Relaxed structures: amorphous Ti56Al44 oxide

A learned potential made each cell by melting and quenching, and DFT then relaxed it at 0 K.

A cell of the glass, with its volume free (Al16O64Ti20), relaxed in r2SCAN+rVV10:
100
Lattice="10.2 0 0 0 10.2 0 0 0 10.2" pbc="T T T"
Ti 4.914 4.967 0.266
Al 7.639 3.213 0.641
O 5.093 8.812 0.736
O 1.026 10.106 0.822
O 1.519 2.663 0.913
O 9.191 3.98 0.929
Al 9.73 5.827 0.905
O 7.953 9.051 1.057
O 6.298 4.157 1.342
O 3.151 4.662 1.377
O 10.098 7.651 1.437
Ti 2.535 1.101 1.487
Ti 1.551 8.407 1.506
Al 8.393 0.575 1.639
O 7.102 1.809 1.656
O 8.066 6.271 1.672
O 5.131 6.168 1.768
O 4.146 1.826 1.936
Al 0.276 3.267 2.047
Ti 4.676 7.93 2.192
O 2.639 7.053 2.281
O 3.103 9.47 2.286
O 9.598 1.747 2.449
O 0.483 5.235 2.428
Ti 8.299 7.993 2.568
Ti 6.762 5.503 2.77
Ti 5.635 2.056 2.929
Ti 2.438 5.278 2.926
O 6.552 7.763 3
O 1.644 1.161 3.198
O 8.595 9.803 3.268
O 1.616 3.55 3.469
O 8.389 4.704 3.572
O 0.965 9.044 3.626
O 6.354 3.619 3.826
O 6.023 0.658 3.897
Ti 10.127 0.642 3.972
O 9.305 7.124 4.044
O 4.288 8.159 4.043
Al 9.953 5.397 4.139
Al 2.798 9.201 4.085
O 4.22 2.86 4.419
O 3.524 5.387 4.532
O 6.023 5.938 4.549
Ti 2.425 2.246 4.588
O 8.421 1.593 4.744
Ti 8.041 3.352 4.904
O 1.23 6.142 4.875
O 3.164 0.474 5.025
Ti 5.058 4.397 5.108
Al 5.565 7.72 5.225
Ti 0.363 7.951 5.16
Ti 7.173 10.195 5.272
O 9.768 4.032 5.399
O 0.753 1.549 5.488
O 2.253 8.267 5.624
O 7.305 8.266 5.564
O 9.727 9.591 5.712
Al 2.787 6.535 5.838
O 5.328 9.492 5.941
O 2.243 3.341 6.167
O 7.078 3.729 6.376
O 4.513 6.929 6.526
Ti 3.863 0.031 6.726
O 7.287 0.761 6.829
O 9.743 7.18 6.833
Ti 0.401 3.162 6.95
Al 0.336 0.333 6.998
O 4.588 4.455 6.962
Al 8.027 7.619 7.037
O 4.356 1.668 7.302
O 7.097 6.177 7.347
O 2.025 0.309 7.569
O 9.658 1.786 7.594
O 2.102 6.448 7.582
Ti 3.422 3.159 7.675
Al 5.366 5.929 7.814
O 9.467 4.591 7.866
Al 7.595 4.441 7.962
Ti 0.285 6.067 8.311
O 4.061 9.001 8.273
O 1.614 3.393 8.435
O 7.769 8.782 8.372
O 0.103 9.47 8.531
Ti 7.619 1.152 8.621
Al 3.165 7.491 8.625
O 7.661 2.959 9.076
O 6.195 4.873 9.096
O 4.353 6.398 9.241
O 6.059 0.748 9.311
Al 1.709 9.925 9.287
O 3.802 3.72 9.453
O 9.255 6.819 9.453
Ti 8.959 8.814 9.664
Al 4.716 9.939 9.671
O 2.096 8.191 9.837
O 3.179 0.596 9.963
O 8.755 0.674 10.029
O 1.013 5.42 9.998
Al 2.116 3.991 10.107

A cell of the glass, with its volume free (Al16O64Ti20), relaxed in r2SCAN+rVV10:
100
Lattice="10.2916 0 0 0 10.2916 0 0 0 10.2916" pbc="T T T"
O 2.54 1.843 0.1
O 0.54 7.474 0.072
O 0.36 10.253 0.335
Al 7.942 5.318 0.544
O 4.129 6.735 0.543
Al 3.442 5.123 0.578
O 3.198 9.269 0.639
O 9.686 5.28 0.78
O 1.781 5.365 0.862
Ti 4.017 1.1 1.133
O 5.846 8.295 1.125
Al 1.199 1.232 1.214
O 7.849 3.518 1.238
O 0.135 2.675 1.404
O 6.516 5.803 1.409
O 5.428 2.129 1.614
Al 6.872 9.664 1.642
Ti 4.116 8.283 1.875
O 4.175 4.415 1.978
O 7.829 0.832 2.3
Ti 0.673 5.559 2.333
O 2.553 0.91 2.444
Ti 7.027 2.484 2.49
O 5.108 10.014 2.453
O 8.001 8.68 2.678
Ti 5.435 5.345 2.762
O 0.198 0.882 2.954
Al 9.152 10.003 3.131
O 4.373 6.821 3.22
Al 0.053 2.65 3.302
O 9.429 6.356 3.278
O 1.665 6.717 3.328
O 1.152 4.105 3.356
O 0.389 8.913 3.629
O 3.222 8.921 3.604
O 6.174 3.892 3.739
O 8.734 3.135 3.92
Al 8.12 7.387 3.859
Ti 1.698 10.212 3.945
Al 4.621 10.221 4.222
O 5.903 1.376 4.271
O 6.682 6.484 4.3
Al 0.316 7.198 4.516
O 3.595 2.982 4.664
Ti 3.16 7.078 4.706
O 8.497 10.258 4.757
O 0.895 2.32 4.952
Al 2.042 3.765 5.023
Ti 5.247 3.013 5.126
O 3.125 0.368 5.208
O 2.828 5.419 5.243
O 9.1 7.854 5.357
O 5.813 9.508 5.402
Ti 9.017 4.251 5.482
O 0.144 5.441 5.473
Ti 7.063 0.62 5.748
O 1.623 7.562 5.815
O 0.786 10.165 5.909
Ti 6.097 6.22 6.019
O 4.537 7.389 6.046
Al 9.472 9.395 6.214
O 5.205 4.563 6.361
Al 0.114 1.675 6.459
O 6.304 2.132 6.544
O 7.739 5.196 6.459
O 9.509 3.196 6.735
Al 2.402 0.058 6.878
O 8.859 0.75 6.891
O 1.913 3.994 6.922
Ti 1.474 5.9 6.908
O 6.878 7.452 7.123
Al 5.469 8.734 7.059
O 4.145 10.09 7.446
O 1.499 1.495 7.641
O 3.968 2.442 7.653
O 6.68 10.172 7.656
O 9.99 6.106 8.074
O 9.503 9.036 8.133
Ti 5.344 1.331 8.173
Ti 8.196 6.024 8.156
Ti 5.055 4.044 8.27
O 2.113 9.262 8.387
Ti 2.178 3.006 8.533
O 2.08 6.2 8.509
Ti 8.304 0.116 8.797
O 5.79 5.606 8.776
O 4.981 8.214 8.767
O 6.048 2.766 9.056
O 8.223 4.496 9.206
Al 3.722 9.401 9.186
O 0.702 3.846 9.294
O 8.968 1.738 9.356
O 3.564 4.184 9.391
Ti 0.612 8.937 9.466
Al 0.7 5.793 9.719
O 4.775 0.499 9.794
O 7.722 6.899 9.793
Ti 5.806 7.091 9.963
Ti 9.412 3.22 10.203
O 7.54 9.885 10.275

A cell of the glass, with its volume free (Al16O66Ti21), relaxed in r2SCAN+rVV10:
103
Lattice="10.4283 0 0 0 10.4283 0 0 0 10.4283" pbc="T T T"
Al 9.564 5.45 0.127
Ti 7.092 2.51 0.174
Ti 9.681 9.957 0.151
O 0.63 4.379 0.528
Al 4.383 4.392 0.545
O 7.832 4.538 0.469
O 6.575 0.78 0.661
O 2.928 5.658 0.769
O 9.461 1.128 0.947
O 3.478 8.373 0.981
O 6.117 8.784 0.978
Ti 2.667 10.373 1.016
O 9.223 8.896 1.509
O 2.405 1.665 1.616
O 9.984 6.153 1.721
O 7.639 2.82 2.074
O 5.168 4.239 2.12
Ti 6.52 10.066 2.208
Ti 1.102 5.088 2.311
O 7.301 6.642 2.444
Al 8.945 7.403 2.353
Ti 7.125 4.601 2.45
O 2.053 9.617 2.503
O 4.847 0.274 2.605
Ti 9.195 1.84 2.629
Ti 3.03 8.066 2.743
O 0.135 3.372 2.815
O 2.616 4.13 2.909
O 1.698 6.897 3.074
O 7.875 0.558 3.166
Ti 1.863 2.357 3.204
O 4.385 6.687 3.259
O 0.453 0.966 3.415
Al 4.279 4.83 3.612
O 8.411 4.642 3.748
Ti 6.125 7.121 3.845
O 6.55 8.85 3.78
O 9.513 7.661 4.03
O 6.073 5.09 4.107
O 3.091 1.555 4.318
O 0.451 5.309 4.269
O 3.732 8.995 4.297
Ti 4.372 0.325 4.36
O 8.932 2.267 4.519
Al 9.881 3.823 4.642
Ti 0.703 6.986 4.816
Al 7.828 0.967 5.001
O 1.347 8.898 5.048
Ti 0.369 10.427 4.959
O 3.749 4.489 5.222
O 9.029 9.964 5.158
O 5.999 0.877 5.263
O 0.988 3.048 5.296
Al 7.465 4.932 5.274
O 7.293 6.778 5.422
Ti 8.579 8.131 5.728
Ti 3.127 8.714 6.143
O 6.665 3.615 6.162
O 8.981 4.442 6.158
O 2.106 6.74 6.231
O 4.629 7.754 6.316
O 3.895 10.393 6.399
O 0.887 0.748 6.526
O 10.028 7.241 6.475
Al 3.106 5.286 6.566
O 8.007 1.394 6.767
Al 5.317 0.896 6.931
Ti 1.21 2.715 7.048
O 8.172 8.992 7.274
Ti 8.278 3.168 7.434
Al 5.57 3.965 7.462
O 4.619 5.451 7.572
O 4.755 2.394 7.719
O 2.099 4.3 7.664
O 1.941 8.911 7.7
Al 5.279 7.129 7.79
O 10.104 2.979 7.865
Ti 0.833 7.213 8.078
O 6.176 0.058 8.198
Al 8.066 0.279 8.207
O 6.92 6.934 8.267
Ti 1.198 0.065 8.367
O 2.251 1.588 8.456
O 7.03 4.299 8.483
O 9.866 0.313 8.67
Al 8.297 7.973 8.84
O 0.135 5.674 8.975
O 2.463 6.662 9.027
O 10.142 8.227 8.996
O 7.914 1.969 9.103
O 4.728 8.195 9.117
Al 3.86 2.085 9.296
Ti 1.865 4.908 9.623
Al 6.97 5.693 9.657
O 7.924 9.539 9.675
Ti 5.674 9.753 9.9
O 3.118 3.553 9.967
O 4.103 0.43 10.065
O 8.387 6.721 10.114
O 5.371 2.961 10.223
O 5.256 5.827 10.25
Al 3.821 7.053 10.253
O 1.242 10.07 10.311

A cell of the glass, with its volume free (Al16O64Ti20), relaxed in r2SCAN+rVV10:
100
Lattice="10.3592 0 0 0 10.3592 0 0 0 10.3592" pbc="T T T"
O 4.203 4.267 0.223
Ti 5.345 6.106 0.324
O 0.203 3.621 0.357
O 6.746 4.689 0.352
O 0.818 1.087 0.451
O 8.108 2.583 0.523
O 0.209 6.249 0.534
Al 2.12 6.753 0.545
O 5.447 1.64 0.596
O 6.242 9.651 0.556
Al 7.198 0.978 0.653
O 3.85 6.958 0.699
O 8.925 8.536 0.898
O 3.383 10.116 1.235
Ti 9.773 2.061 1.255
Al 4.483 2.941 1.349
O 2.831 2.375 1.745
O 8.594 0.616 1.822
Al 1.981 0.596 1.939
O 6.172 6.348 2.07
Al 7.057 4.745 2.154
O 8.806 5.108 2.324
Al 10.298 6.061 2.276
O 1.712 6.994 2.286
Al 9.291 9.435 2.44
O 5.621 3.566 2.54
O 0.721 9.667 2.509
O 10.334 2.594 2.865
O 3.197 4.652 2.922
Ti 1.89 3.284 3.193
O 0.639 4.853 3.419
Al 5.818 7.423 3.369
O 9.859 7.498 3.35
O 6.547 1.363 3.62
Ti 1.43 8.124 3.644
O 2.059 1.31 3.708
O 5.572 9.087 3.946
O 7.418 4.192 3.953
O 4.251 7.01 4.033
O 2.855 9.213 3.969
O 8.288 9.301 3.98
Ti 9.402 4.215 4.14
Ti 5.953 2.87 4.318
Al 6.826 10.22 4.436
Ti 3.524 5.371 4.538
O 7.041 6.942 4.512
Al 8.68 7.585 4.684
O 2.373 3.637 4.941
O 1.945 6.716 4.987
Al 4.172 8.548 4.995
O 5.237 4.821 5.065
Ti 2.199 0.304 5.23
Al 6.983 5.354 5.335
O 8.94 5.682 5.369
O 0.766 9.567 5.351
O 9.705 3.095 5.517
O 4.548 2.285 5.613
O 7.063 2.895 5.936
O 6.311 0.308 6.105
O 3.691 9.879 6.184
O 9.238 8.01 6.331
O 4.986 7.815 6.492
O 8.946 0.617 6.6
O 1.964 1.555 6.638
Ti 3.052 3.05 6.554
Al 1.828 6.33 6.692
Al 9.997 9.586 6.725
O 3.013 5.036 6.825
Ti 8.82 2.328 6.93
O 7.128 5.907 7.089
Ti 5.847 2.159 7.242
Ti 5.309 9.709 7.288
O 0.373 5.67 7.411
Ti 9.058 6.35 7.452
O 2.119 7.842 7.464
O 4.511 3.225 7.901
Ti 5.902 7.039 7.901
O 6.807 8.754 7.944
O 0.678 10.072 8.135
O 10.066 2.575 8.315
O 7.299 2.766 8.289
O 5.35 0.777 8.425
O 2.046 3.24 8.565
O 4.732 5.889 8.706
Ti 2.355 9.068 8.675
Ti 1.258 1.406 8.85
O 9.14 7.715 8.798
Ti 3.513 4.526 8.943
O 8.928 4.914 8.859
O 4.215 8.928 8.948
O 2.841 0.644 9.189
Ti 0.439 4.398 9.192
O 2.054 5.549 9.513
O 8.054 0.234 9.553
Al 7.77 3.8 9.642
Ti 7.605 8.918 9.728
O 6.491 7.217 9.754
O 1.475 8.286 10.113
Al 10.12 7.791 10.232
Ti 4.557 10.358 10.318

A cell of the glass, with its volume free (Al16O64Ti20), relaxed in r2SCAN+rVV10:
100
Lattice="10.5131 0 0 0 10.5131 0 0 0 10.5131" pbc="T T T"
O 6.248 3.523 0.17
Al 8.065 3.472 0.228
O 1.188 5.342 0.245
O 0.879 8.943 0.196
Al 9.953 9.909 0.408
Ti 8.342 6.758 0.498
O 1.135 2.891 0.79
Al 2.509 4.105 0.768
O 8.888 4.893 0.912
Al 7.384 0.639 1.308
O 8.598 2.113 1.259
O 3.63 2.73 1.277
O 10.192 6.961 1.291
O 6.861 7.17 1.302
O 0.492 0.621 1.409
O 3.142 10.033 1.528
Al 5.314 3.131 1.693
O 8.739 10.034 1.702
Ti 2.443 1.261 1.755
Ti 0.125 5.246 1.869
O 4.177 7.078 1.896
O 6.231 9.81 1.957
O 6.201 1.7 2.182
Ti 10.19 1.963 2.409
O 2.374 4.961 2.384
Ti 5.664 7.933 2.463
O 5.236 4.492 2.777
O 10.134 3.779 2.995
Ti 3.757 5.828 3.174
O 3.829 1.193 3.323
O 1.492 1.72 3.325
Ti 5.443 0.321 3.369
O 0.383 8.952 3.379
Ti 9.233 9.508 3.471
O 8.321 7.953 3.639
O 9.321 1.062 3.708
O 0.147 6.024 3.726
O 5.835 6.704 3.795
O 4.728 9.148 3.765
O 2.717 7.297 4.14
Al 0.961 7.513 4.18
O 8.127 5.271 4.448
Al 9.796 4.598 4.613
Ti 6.122 4.921 4.569
Al 2.693 1.392 4.696
O 6.457 0.476 4.901
Al 3.492 8.732 4.888
O 6.559 3.206 4.967
O 4.159 4.913 4.98
Ti 7.857 7.007 5.152
O 8.896 9.883 5.341
O 2.47 10.177 5.25
Al 9.336 1.184 5.494
O 9.648 2.981 5.498
O 2.065 2.922 5.582
O 4.288 1.976 5.749
O 6.628 8.353 5.661
O 0.805 8.049 5.9
Al 3.638 3.616 6.003
Ti 6.129 1.96 6.161
O 0.238 5.009 6.222
O 6.378 5.943 6.155
O 0.347 0.902 6.387
Al 1.13 9.813 6.416
O 4.127 8.256 6.451
Ti 7.373 9.794 6.517
O 8.981 7.126 6.614
Ti 0.585 3.127 6.666
O 8.039 1.362 6.76
Al 0.376 6.637 6.991
Al 5.646 7.351 6.988
O 5.881 0.266 7.365
O 3.74 3.941 7.686
O 2.113 6.375 7.686
O 6.11 2.983 7.774
O 1.895 9.33 7.933
O 8.69 9.754 7.889
Ti 3.144 8.022 8.064
O 6.665 8.451 8.055
O 4.612 6.641 8.261
O 0.839 2.864 8.404
Al 3.386 5.43 8.522
Ti 8.487 7.88 8.475
Ti 8.46 1.156 8.668
O 10.389 7.085 8.65
Ti 5.018 3.206 9.142
Ti 5.58 10.421 9.069
O 8.546 2.854 9.162
O 7.833 6.376 9.332
O 4.198 9.277 9.301
O 4.717 1.463 9.45
O 10.001 0.675 9.61
Al 0.824 1.858 9.851
O 2.631 7.528 9.929
O 7.192 0.477 9.985
O 3.665 4.553 10.018
O 2.236 0.826 10.097
Ti 0.867 7.113 10.193
O 8.888 8.499 10.198
Ti 2.623 9.586 10.412

A cell of the glass, with its volume free (Al16O66Ti21), relaxed in r2SCAN+rVV10:
103
Lattice="10.4977 0 0 0 10.4977 0 0 0 10.4977" pbc="T T T"
Ti 1.728 0.073 0.045
O 8.107 10.29 0.018
Ti 9.965 3.978 0.073
O 10.077 5.96 0.074
Ti 0.78 7.297 0.118
O 3.06 9.261 0.097
Al 2.865 5.097 0.282
O 8.761 2.433 0.35
O 6.229 1.562 0.549
O 0.292 9.184 0.483
O 1.464 3.957 0.601
Al 6.368 10.303 0.915
O 5.915 3.816 1.282
Al 8.579 5.903 1.282
Ti 9.109 9.363 1.42
O 1.191 1.14 1.589
O 3.856 5.732 1.659
Al 1.968 2.725 1.77
O 6.915 6.275 1.88
O 9.505 4.56 2.004
O 1.541 7.087 2.027
O 7.239 9.132 2.008
Ti 5.322 2.121 2.113
O 3.642 2.703 2.137
O 9.291 7.429 2.069
O 5.077 0.187 2.179
Al 5.493 5.247 2.17
O 9.447 0.133 2.483
Al 3.228 7.191 2.703
O 4.923 7.944 2.744
Al 6.685 7.716 2.845
Al 10.464 1.452 3.021
O 0.95 3.062 3.204
Al 0.192 7.113 3.16
O 2.798 9.149 3.266
Al 4.5 9.565 3.372
O 6.388 2.182 3.597
Al 9.917 4.103 3.658
O 9.159 2.439 3.85
O 5.53 5.073 3.946
O 0.352 5.648 4.145
O 0.271 8.596 4.059
O 8.392 4.976 4.317
O 0.994 0.893 4.358
O 3.28 6.487 4.369
O 3.119 3.559 4.647
O 6.98 7.38 4.568
Ti 1.564 9.637 4.588
Ti 7.654 1.878 4.848
O 8.224 0.151 5.02
O 5.231 9.655 4.998
Al 4.108 4.923 5.103
Ti 1.931 2.421 5.154
Ti 7.029 5.417 5.214
O 3.265 1.054 5.485
O 0.349 3.531 5.713
Al 6.131 8.338 5.792
Ti 0.944 5.418 5.921
O 2.704 8.976 5.891
O 6.245 1.52 6.161
O 1.124 7.183 6.205
Ti 3.166 7.226 6.186
O 7.846 3.425 6.301
Ti 4.692 0.522 6.434
O 5.425 4.497 6.375
O 5.026 7.08 6.408
O 9.166 8.011 6.415
O 2.78 5.308 6.485
Ti 8.896 9.732 6.456
O 0.391 10.002 6.488
Al 9.527 3.544 7.045
O 9.928 5.375 7.073
O 7.399 6.136 7.062
O 6.952 9.18 7.098
O 9.597 1.68 7.292
O 1.915 2.279 7.323
Al 6.294 2.945 7.335
Ti 1.188 8.524 7.571
Ti 0.739 0.945 7.769
O 4.657 2.134 7.795
Al 9.074 6.822 7.753
Ti 5.776 5.793 7.925
O 4.411 9.894 7.85
O 2.869 7.747 8.028
O 8.91 10.063 8.325
O 1.676 10.004 8.617
O 7.332 2.064 8.685
Ti 3.233 2.659 8.734
O 0.11 7.602 8.663
O 9.884 3.603 8.833
O 6.217 4.192 8.752
Ti 7.374 9.079 8.949
O 5.169 7.036 9.054
O 8.081 7.503 9.159
Ti 4.123 8.672 9.183
Ti 8.883 1.311 9.286
O 3.617 4.231 9.458
O 0.268 1.181 9.564
O 5.818 9.335 10.027
O 2.883 1.504 10.059
O 2.255 6.562 10.094
Ti 7.001 3.271 10.306
O 8.046 4.758 10.474
